Relaxed structures: Cmcm TaB(111) on I-4 ZnAl2Se4(100)

6 cells of TaB(111) on 2 of ZnAl2Se4(100), with [11-2] along [010]; the film is strained by +0.3% and −1.7% in the plane and +0.5% along its normal. The learned potential PET-MAD placed the film on the substrate, for up to three pairs of terminations. DFT then relaxed up to 6 Å on each side of the interface, with the rest of the substrate held and the rest of the film rigid, and the same atoms of each slab alone.

The interface (28 Al, 72 B, 56 Se, 72 Ta and 14 Zn atoms), relaxed in r2SCAN+rVV10:
242
Lattice="5.5429 0 0 0 21.7036 0 0 0 46.08" pbc="T T F"
Se 1.463 1.282 6.907
Se 1.463 12.134 6.907
Se 4.113 4.137 7.018
Se 4.113 14.989 7.018
Al 2.74 2.65 8.25
Al 2.74 13.502 8.25
Zn 0.349 0.457 8.739
Zn 0.349 11.309 8.739
Al 5.171 4.981 8.839
Al 5.171 15.833 8.839
Se 4.135 6.881 9.795
Se 1.454 9.416 9.849
Se 4.135 17.733 9.795
Se 1.454 20.268 9.849
Se 4.095 1.47 9.945
Se 1.417 3.954 9.913
Se 4.095 12.322 9.945
Se 1.417 14.806 9.913
Zn 2.758 5.45 11.296
Al 0.011 8.152 11.277
Al 2.786 10.835 11.264
Zn 2.758 16.302 11.296
Al 0.011 19.004 11.277
Al 2.786 21.687 11.264
Se 1.373 1.414 12.594
Se 4.231 3.991 12.646
Se 1.373 12.266 12.594
Se 4.231 14.843 12.646
Se 1.403 6.86 12.737
Se 4.083 9.417 12.681
Se 1.403 17.712 12.737
Se 4.083 20.269 12.681
Zn 0 0 14.049
Al 2.771 2.713 14.049
Al 0 5.426 14.049
Zn 0 10.852 14.049
Al 2.771 13.565 14.049
Al 0 16.278 14.049
Se 4.14 6.86 15.361
Se 1.46 9.417 15.417
Se 4.14 17.712 15.361
Se 1.46 20.269 15.417
Se 4.175 1.435 15.509
Se 1.312 3.991 15.452
Se 4.175 12.286 15.509
Se 1.312 14.843 15.452
Al 2.771 0 16.82
Zn 2.771 5.426 16.82
Al 0 8.139 16.82
Al 2.771 10.852 16.82
Zn 2.771 16.278 16.82
Al 0 18.991 16.82
Se 1.368 1.435 18.132
Se 1.368 12.286 18.132
Se 4.231 3.991 18.189
Se 4.083 9.417 18.224
Se 4.231 14.843 18.189
Se 4.083 20.269 18.224
Se 1.403 6.86 18.28
Se 1.403 17.712 18.28
Zn 0 0 19.592
Al 2.771 2.713 19.592
Al 0 5.426 19.592
Zn 0 10.852 19.592
Al 2.771 13.565 19.592
Al 0 16.278 19.592
Se 4.126 6.933 20.794
Se 1.459 20.14 20.777
Se 4.14 17.647 20.946
Se 1.301 4.009 21.013
Se 1.425 9.527 21.026
Se 1.346 14.861 21.035
Se 4.155 1.409 21.05
Se 4.204 12.289 21.06
Al 2.819 21.467 22.207
Zn 2.648 5.656 22.259
Al 5.471 8.203 22.32
Al 0.021 18.993 22.316
Al 2.787 10.917 22.455
Zn 2.792 16.253 22.493
Se 1.194 1.106 23.404
Se 4.166 4.394 23.716
Se 4.152 20.228 23.7
Se 1.106 6.812 23.81
Se 3.979 9.309 23.771
Se 4.591 15.082 23.864
Se 1.436 17.882 23.927
Se 1.845 12.395 24.018
Al 2.756 2.608 24.309
Al 3.623 13.341 25.276
Al 5.267 16.883 25.394
Zn 2.422 8.021 25.538
Zn 1.723 0.198 25.604
Se 4.07 1.121 25.707
Se 1.27 3.95 25.71
Al 3.24 5.441 25.758
Se 4.932 11.327 25.879
Se 2.017 15.232 25.874
B 1.308 8.559 27.482
B 3.942 12.21 27.539
B 3.99 19.398 27.545
B 1.192 1.283 27.626
Ta 3.139 2.753 27.598
B 4.062 4.853 27.617
Ta 0.44 6.302 27.573
Ta 3.184 9.956 27.617
Ta 0.357 13.56 27.614
B 1.111 15.834 27.573
Ta 3.124 17.199 27.552
Ta 0.34 20.813 27.636
Ta 3.156 21.559 28.022
Ta 0.422 3.468 28.133
Ta 3.195 7.079 28.052
B 5.142 8.438 28.121
Ta 0.427 10.689 28.131
Ta 3.139 14.337 28.11
Ta 0.296 17.962 28.106
B 2.283 19.311 28.122
B 2.291 12.077 28.15
B 5.01 15.677 28.182
B 5.125 1.234 28.315
B 2.362 4.853 28.32
B 5.023 7.135 29.615
B 2.243 10.74 29.646
B 4.976 14.373 29.641
B 2.196 17.995 29.622
B 2.224 3.519 29.685
B 4.983 21.604 29.666
Ta 1.401 8.521 29.824
Ta 4.152 12.142 29.819
Ta 1.356 15.776 29.823
Ta 4.135 19.381 29.846
Ta 1.403 1.29 29.879
Ta 4.175 4.916 29.87
Ta 4.156 9.285 30.25
Ta 4.143 2.057 30.279
Ta 1.378 5.684 30.271
Ta 1.356 12.903 30.25
Ta 4.109 16.529 30.257
Ta 1.36 20.141 30.266
B 3.32 7.07 30.443
B 3.296 21.526 30.442
B 0.546 3.444 30.484
B 0.541 10.671 30.471
B 3.289 14.294 30.466
B 0.514 17.925 30.456
B 0.437 9.363 31.843
B 3.198 12.985 31.844
B 0.419 16.602 31.84
B 3.195 20.215 31.848
B 0.427 2.132 31.861
B 3.203 5.758 31.854
Ta 2.376 3.52 32.044
Ta 5.145 7.136 32.025
Ta 2.376 10.751 32.025
Ta 5.142 14.368 32.025
Ta 2.366 17.981 32.026
Ta 5.137 21.6 32.033
Ta 2.353 0.663 32.485
Ta 5.125 4.28 32.485
Ta 2.353 7.897 32.485
Ta 5.125 11.514 32.485
Ta 2.353 15.132 32.485
Ta 5.125 18.749 32.485
B 4.288 2.052 32.669
B 1.517 5.669 32.669
B 4.288 9.287 32.669
B 1.517 12.904 32.669
B 4.288 16.521 32.669
B 1.517 20.138 32.669
B 4.197 0.745 34.043
B 1.426 4.362 34.043
B 4.197 7.979 34.043
B 1.426 11.597 34.043
B 4.197 15.214 34.043
B 1.426 18.831 34.043
Ta 0.591 2.133 34.227
Ta 3.363 5.75 34.227
Ta 0.591 9.367 34.227
Ta 3.363 12.984 34.227
Ta 0.591 16.602 34.227
Ta 3.363 20.219 34.227
Ta 3.343 2.89 34.684
Ta 0.571 6.507 34.684
Ta 3.343 10.124 34.684
Ta 0.571 13.742 34.684
Ta 3.343 17.359 34.684
Ta 0.571 20.976 34.684
B 2.509 0.66 34.862
B 5.28 4.278 34.862
B 2.509 7.895 34.862
B 5.28 11.512 34.862
B 2.509 15.13 34.862
B 5.28 18.747 34.862
B 5.177 2.959 36.246
B 2.406 6.577 36.246
B 5.177 10.194 36.246
B 2.406 13.811 36.246
B 5.177 17.428 36.246
B 2.406 21.046 36.246
Ta 4.339 0.733 36.44
Ta 1.568 4.35 36.44
Ta 4.339 7.968 36.44
Ta 1.568 11.585 36.44
Ta 4.339 15.202 36.44
Ta 1.568 18.819 36.44
Ta 1.548 1.49 36.858
Ta 4.319 5.107 36.858
Ta 1.548 8.725 36.858
Ta 4.319 12.342 36.858
Ta 1.548 15.959 36.858
Ta 4.319 19.576 36.858
B 3.48 2.881 37.064
B 0.709 6.498 37.064
B 3.48 10.115 37.064
B 0.709 13.732 37.064
B 3.48 17.35 37.064
B 0.709 20.967 37.064
B 3.376 1.553 38.596
Ta 5.317 2.938 38.583
B 0.605 5.171 38.596
Ta 2.546 6.555 38.583
B 3.376 8.788 38.596
Ta 5.317 10.172 38.583
B 0.605 12.405 38.596
Ta 2.546 13.79 38.583
B 3.376 16.023 38.596
Ta 5.317 17.407 38.583
B 0.605 19.64 38.596
Ta 2.546 21.024 38.583
Ta 5.323 0.078 39.047
Ta 2.552 3.696 39.047
Ta 5.323 7.313 39.047
Ta 2.552 10.93 39.047
Ta 5.323 14.547 39.047
Ta 2.552 18.165 39.047
B 1.652 1.508 39.185
B 4.423 5.125 39.185
B 1.652 8.743 39.185
B 4.423 12.36 39.185
B 1.652 15.977 39.185
B 4.423 19.595 39.185

The strained slab of Cmcm TaB(111) alone (72 B and 72 Ta atoms), relaxed in r2SCAN+rVV10:
144
Lattice="5.5429 0 0 0 21.7036 0 0 0 25.6" pbc="T T F"
B 1.26 1.319 6.956
B 4.032 4.936 6.956
B 1.26 8.553 6.956
B 4.032 12.171 6.956
B 1.26 15.788 6.956
B 4.032 19.405 6.956
Ta 3.125 2.738 7.101
Ta 0.353 6.355 7.101
Ta 3.125 9.972 7.101
Ta 0.353 13.59 7.101
Ta 3.125 17.207 7.101
Ta 0.353 20.824 7.101
B 5.069 1.289 7.47
B 2.298 4.907 7.47
B 5.069 8.524 7.47
B 2.298 12.141 7.47
B 5.069 15.758 7.47
B 2.298 19.376 7.469
Ta 0.377 3.493 7.577
Ta 3.149 7.11 7.577
Ta 0.377 10.728 7.577
Ta 3.149 14.345 7.577
Ta 0.377 17.962 7.577
Ta 3.149 21.58 7.577
B 2.209 3.518 9.103
B 4.981 7.135 9.103
B 2.209 10.753 9.103
B 4.981 14.37 9.103
B 2.209 17.987 9.103
B 4.981 21.604 9.103
Ta 1.371 1.301 9.282
Ta 4.143 4.918 9.282
Ta 1.371 8.536 9.282
Ta 4.143 12.153 9.282
Ta 1.371 15.77 9.282
Ta 4.143 19.387 9.282
Ta 4.128 2.053 9.705
Ta 1.356 5.67 9.705
Ta 4.128 9.288 9.705
Ta 1.356 12.905 9.705
Ta 4.128 16.522 9.705
Ta 1.356 20.139 9.705
B 0.52 3.449 9.91
B 3.291 7.066 9.91
B 0.52 10.683 9.91
B 3.291 14.3 9.91
B 0.52 17.918 9.91
B 3.291 21.535 9.91
B 0.418 2.128 11.292
B 3.19 5.746 11.292
B 0.418 9.363 11.292
B 3.19 12.98 11.292
B 0.418 16.598 11.292
B 3.19 20.215 11.292
Ta 2.365 3.511 11.477
Ta 5.137 7.128 11.477
Ta 2.365 10.745 11.477
Ta 5.137 14.363 11.477
Ta 2.365 17.98 11.477
Ta 5.137 21.597 11.477
Ta 2.344 0.658 11.93
Ta 5.116 4.276 11.93
Ta 2.344 7.893 11.93
Ta 5.116 11.51 11.93
Ta 2.344 15.127 11.93
Ta 5.116 18.745 11.93
B 4.279 2.048 12.114
B 1.508 5.665 12.114
B 4.279 9.282 12.114
B 1.508 12.899 12.114
B 4.279 16.517 12.114
B 1.508 20.134 12.114
B 4.188 0.741 13.488
B 1.417 4.358 13.488
B 4.188 7.975 13.488
B 1.417 11.592 13.488
B 4.188 15.21 13.488
B 1.417 18.827 13.488
Ta 0.582 2.128 13.672
Ta 3.354 5.745 13.672
Ta 0.582 9.363 13.672
Ta 3.354 12.98 13.672
Ta 0.582 16.597 13.672
Ta 3.354 20.215 13.672
Ta 3.334 2.886 14.129
Ta 0.562 6.503 14.129
Ta 3.334 10.12 14.129
Ta 0.562 13.737 14.129
Ta 3.334 17.355 14.129
Ta 0.562 20.972 14.129
B 2.5 0.656 14.307
B 5.272 4.274 14.307
B 2.5 7.891 14.307
B 5.272 11.508 14.307
B 2.5 15.125 14.307
B 5.272 18.742 14.307
B 5.168 2.955 15.691
B 2.397 6.572 15.691
B 5.168 10.19 15.691
B 2.397 13.807 15.691
B 5.168 17.424 15.691
B 2.397 21.041 15.691
Ta 4.33 0.729 15.885
Ta 1.559 4.346 15.885
Ta 4.33 7.963 15.885
Ta 1.559 11.581 15.885
Ta 4.33 15.198 15.885
Ta 1.559 18.815 15.885
Ta 1.539 1.486 16.303
Ta 4.31 5.103 16.303
Ta 1.539 8.72 16.303
Ta 4.31 12.338 16.303
Ta 1.539 15.955 16.303
Ta 4.31 19.572 16.303
B 3.471 2.876 16.509
B 0.7 6.494 16.509
B 3.471 10.111 16.509
B 0.7 13.728 16.509
B 3.471 17.345 16.509
B 0.7 20.963 16.509
B 3.367 1.549 18.041
Ta 5.308 2.934 18.028
B 0.596 5.166 18.041
Ta 2.537 6.551 18.028
B 3.367 8.784 18.041
Ta 5.308 10.168 18.028
B 0.596 12.401 18.041
Ta 2.537 13.785 18.028
B 3.367 16.018 18.041
Ta 5.308 17.403 18.028
B 0.596 19.635 18.041
Ta 2.537 21.02 18.028
Ta 5.314 0.074 18.492
Ta 2.543 3.691 18.492
Ta 5.314 7.309 18.492
Ta 2.543 10.926 18.492
Ta 5.314 14.543 18.492
Ta 2.543 18.16 18.492
B 1.643 1.504 18.63
B 4.414 5.121 18.63
B 1.643 8.739 18.63
B 4.414 12.356 18.63
B 1.643 15.973 18.63
B 4.414 19.59 18.63
